Relaxed point defects in La5GeS4 (I4/m)

Each is one defect in a periodic cell, named by the atoms that it adds and removes. Nearby atoms may have rearranged, and its site needn't be the most stable one. Unless it was free, the lattice is the bulk crystal's, which may come from another functional.

One S vacancy (Ge5La25S19), relaxed in r2SCAN+rVV10:
49
Lattice="0 9.4201 0 4.71 -4.71 14.8644 18.8401 0 29.7287" pbc="T T T"
S 1.877 3.748 2.973
S 2.836 0.958 5.947
La 3.755 7.546 5.941
S 3.75 -1.876 8.918
La 2.84 0.95 8.927
La 4.708 4.712 8.92
La 5.663 1.863 11.847
Ge 4.715 4.7 11.895
S 6.587 8.458 11.892
La 6.594 -0.987 14.864
La 8.492 2.87 14.864
S 7.534 5.678 14.864
La 9.414 0.001 17.838
S 8.462 2.832 17.835
La 11.293 3.756 17.835
La 7.545 5.659 17.829
S 10.377 6.587 17.841
Ge 9.419 -0.002 20.81
La 12.26 0.95 20.802
S 11.296 3.752 20.813
La 10.372 6.584 20.813
S 13.17 7.544 20.81
S 10.375 -2.832 23.782
La 13.175 -1.874 23.788
S 12.256 0.958 23.782
La 11.29 3.76 23.791
Ge 14.13 4.708 23.783
S 13.172 -1.878 26.758
La 16.003 -0.954 26.758
La 12.255 0.949 26.764
S 15.087 1.877 26.752
La 14.124 4.711 26.755
Ge 14.143 -4.686 29.729
S 15.997 -0.964 29.729
La 18.817 0.043 29.729
La 15.083 1.871 29.729
S 17.889 2.825 29.729
La 16.954 5.648 29.729
S 16.96 -3.75 32.701
Ge 18.845 -0.01 32.698
La 17.893 2.847 32.693
La 19.793 6.573 32.746
La 18.838 0.002 35.673
La 20.71 3.76 35.666
S 19.795 6.588 35.676
La 19.793 -2.837 38.645
S 20.716 3.752 38.645
La 22.603 -1.863 41.629
S 21.67 0.96 41.621
